Relaxed crystal structures

Ti2FeCo3 (R-3m), relaxed in r2SCAN:
{"group": "R-3m", "cell": {"a": 4.783, "c": 11.543}, "sites": [["Ti", "6c", 0, 0, 0.3746], ["Co", "9d", 0.5, 0, 0.5], ["Fe", "3a", 0, 0, 0]]}

Sc2Fe3Co (P-43m), relaxed in r2SCAN:
{"group": "P-43m", "cell": {"a": 7.022}, "sites": [["Sc", "1b", 0.5, 0.5, 0.5], ["Sc", "3d", 0.5, 0, 0], ["Sc", "4e", 0.7517, 0.7517, 0.7517], ["Co", "4e", 0.1244, 0.1244, 0.1244], ["Fe", "12i", 0.626, 0.626, 0.1239]]}
